Relaxed point defects in Cu2CdGeS4 (Pmn21)

Each is one defect in a periodic cell, named by the atoms that it adds and removes. Nearby atoms may have rearranged, and its site needn't be the most stable one. Unless it was free, the lattice is the bulk crystal's, which may come from another functional.

One interstitial H atom (Cd8Cu16Ge8HS32, charge +1), loosely relaxed in r2SCAN:
65
Lattice="7.6983 6.5358 -6.2931 7.6983 -6.5358 -6.2931 -7.6983 6.5358 -6.2931" pbc="T T T"
S 7.712 4.606 -16.713
S 5.624 7.512 -16.646
Cu 5.757 5.363 -15.821
S 3.862 1.879 -13.572
S 3.837 8.533 -13.558
S 11.584 1.924 -13.542
S 5.926 5.425 -13.547
S 1.799 5.529 -13.492
S 7.72 2.246 -13.24
Cu 1.917 1.129 -12.638
Cu 5.795 1.132 -12.624
Cu 13.513 1.101 -12.632
Cu 9.649 1.157 -12.619
Cd 3.824 4.222 -12.644
Ge 7.718 4.401 -12.636
Cu 1.954 7.662 -12.602
Cu 5.252 7.235 -12.474
S 7.71 -1.927 -10.396
S 2.119 0.975 -10.366
S 5.654 1.002 -10.351
S 0.019 4.619 -10.42
S 7.705 4.611 -10.405
S -2.051 7.537 -10.355
S 9.786 0.998 -10.349
S 2.092 7.544 -10.336
S 5.637 7.534 -10.318
S 3.873 -2.269 -10.077
S 11.537 -2.287 -10.099
S 3.859 4.256 -10.099
Cd 0.018 2.21 -9.699
Cu 1.943 -1.157 -9.488
Cu 5.785 -1.132 -9.467
Cu 9.639 -1.137 -9.464
Ge 3.878 2.088 -9.519
Ge 11.557 2.089 -9.524
Cd 7.719 2.24 -9.485
Cu -1.92 5.399 -9.504
Cu 1.951 5.402 -9.488
Cu 5.768 5.379 -9.474
Ge 3.854 8.641 -9.485
Cd 0.012 8.779 -9.494
S 3.887 1.929 -7.273
S 1.783 -1.05 -7.216
S 5.938 -1.003 -7.202
S -5.922 5.527 -7.213
S -1.757 5.531 -7.228
S 5.95 5.509 -7.208
S 1.826 5.553 -7.211
S 0.289 2.368 -7.072
S 7.711 -4.26 -6.955
S 7.724 2.25 -6.943
H -0.957 1.921 -6.645
Ge 7.713 -2.086 -6.375
Ge 7.719 4.415 -6.365
Cd 3.875 -2.24 -6.345
Cu 2.04 1.026 -6.313
Cu 5.804 1.129 -6.329
Cd 3.894 4.292 -6.344
Cd -3.852 4.365 -6.314
Ge 0.04 4.576 -6.334
S 2.097 0.978 -4.052
S 3.865 -2.278 -3.798
Cu 1.946 -1.159 -3.188
Ge 3.873 2.082 -3.225
Cd 0.05 2.225 -3.202

One interstitial H atom (Cd8Cu16Ge8HS32, charge -1), loosely relaxed in r2SCAN:
65
Lattice="7.6983 6.5358 -6.2931 7.6983 -6.5358 -6.2931 -7.6983 6.5358 -6.2931" pbc="T T T"
S 7.608 4.382 -16.675
S 5.578 7.549 -16.619
Cu 5.768 5.398 -15.763
S 11.551 1.942 -13.546
S 3.88 1.954 -13.532
S 1.811 5.525 -13.479
S 5.937 5.542 -13.493
S 3.862 8.48 -13.546
S 7.712 2.282 -13.214
Cu 1.927 1.152 -12.819
Ge 7.722 4.463 -12.665
Cu 5.802 1.127 -12.587
Cu 9.627 1.142 -12.6
Cu 13.483 1.145 -12.601
Cu 1.945 7.667 -12.608
Cu 5.8 7.685 -12.628
Cd 3.881 4.317 -12.523
H 0.198 0.24 -11.167
S 1.368 0.747 -10.631
S 7.695 -1.894 -10.39
S 7.727 4.648 -10.425
S 0.057 4.69 -10.42
S 5.667 1.048 -10.329
S 9.733 1.015 -10.323
S -2.102 7.481 -10.311
S 2.119 7.539 -10.341
S 5.63 7.589 -10.348
S 11.542 -2.261 -10.076
S 3.823 -2.217 -10.066
S 3.952 4.308 -10.033
Cu 1.828 -1.215 -9.491
Cu 5.744 -1.069 -9.488
Cu 9.635 -1.134 -9.457
Ge 3.663 1.999 -9.536
Ge 11.506 2.086 -9.5
Cd 7.651 2.277 -9.496
Cu -1.913 5.331 -9.451
Cu 2.035 5.382 -9.466
Cu 5.828 5.444 -9.454
Ge 3.858 8.671 -9.498
Cd -0.112 2.382 -9.411
Cd -0.001 8.59 -9.441
S 1.795 -0.978 -7.223
S 5.941 -0.99 -7.205
S 3.953 1.987 -7.19
S -5.914 5.462 -7.232
S -1.756 5.523 -7.19
S 1.789 5.545 -7.191
S 5.97 5.544 -7.176
S 7.661 -4.229 -7.007
S 7.724 2.232 -6.953
S 0.052 2.28 -6.898
Cd 3.864 -2.211 -6.364
Ge 7.714 -2.081 -6.373
Cu 5.82 1.117 -6.28
Cu 2.035 1.151 -6.327
Cd -3.834 4.312 -6.319
Cd 3.879 4.308 -6.345
Ge 7.706 4.379 -6.344
Ge 0.026 4.457 -6.332
S 2.082 1.006 -4.032
S 3.866 -2.285 -3.811
Cu 1.96 -1.157 -3.205
Ge 3.854 2.106 -3.196
Cd 0.014 2.267 -3.248

One interstitial H atom (Cd8Cu16Ge8HS32, atomic moments summing to 0.7 μB), loosely relaxed in r2SCAN:
65
Lattice="7.6983 6.5358 -6.2931 7.6983 -6.5358 -6.2931 -7.6983 6.5358 -6.2931" pbc="T T T"
S 7.681 4.62 -16.681
S 5.556 7.517 -16.651
Cu 5.75 5.394 -15.756
S 3.833 1.913 -13.522
S 11.575 1.954 -13.547
S 5.865 5.428 -13.482
S 3.788 8.492 -13.533
S 1.77 5.564 -13.422
S 7.687 2.26 -13.192
Cu 1.896 1.126 -12.61
Cu 5.772 1.128 -12.591
Cu 13.489 1.14 -12.621
Cu 9.639 1.211 -12.595
Cd 3.79 4.26 -12.593
Ge 7.664 4.416 -12.609
Cu 5.585 7.501 -12.572
Cu 1.861 7.717 -12.612
S -0.002 4.63 -10.372
S 7.694 4.63 -10.376
S 2.052 7.602 -10.351
S 2.099 0.988 -10.336
S 5.607 1.028 -10.313
S 9.748 1.032 -10.324
S 5.607 7.537 -10.311
S -2.089 7.56 -10.294
S 7.66 -1.83 -10.229
S 3.86 -2.253 -10.079
S 11.511 -2.245 -10.051
S 3.837 4.282 -10.059
Cd -0.015 2.196 -9.691
Cu 1.936 -1.157 -9.503
Ge 3.841 2.117 -9.483
Ge 11.521 2.108 -9.485
Cd 7.681 2.252 -9.466
Cu 1.944 5.472 -9.493
Ge 3.836 8.655 -9.492
Cu 5.712 -1.081 -9.385
Cu 9.621 -1.086 -9.401
Cu -1.944 5.41 -9.43
Cu 5.757 5.4 -9.447
Cd -0.014 8.793 -9.441
S 1.758 -1.089 -7.227
S 3.846 2.035 -7.223
S -0.38 2.122 -7.184
S -5.925 5.521 -7.166
S 5.932 5.544 -7.182
S -1.748 5.551 -7.164
S 1.845 5.677 -7.244
S 5.89 -0.956 -7.118
S 7.697 -4.236 -6.92
S 7.649 2.285 -6.925
H 0.874 1.774 -6.72
Cd 3.861 -2.259 -6.306
Ge 7.682 -2.06 -6.324
Cu 5.729 1.181 -6.259
Cd -3.801 4.34 -6.334
Cd 3.807 4.433 -6.302
Ge 7.689 4.445 -6.335
Ge 0.092 4.471 -6.28
Cu 2.444 0.716 -6.141
S 2.051 1.019 -3.986
S 3.845 -2.258 -3.767
Ge 3.842 2.126 -3.168
Cd -0.053 2.321 -3.192
Cu 1.931 -1.138 -3.142
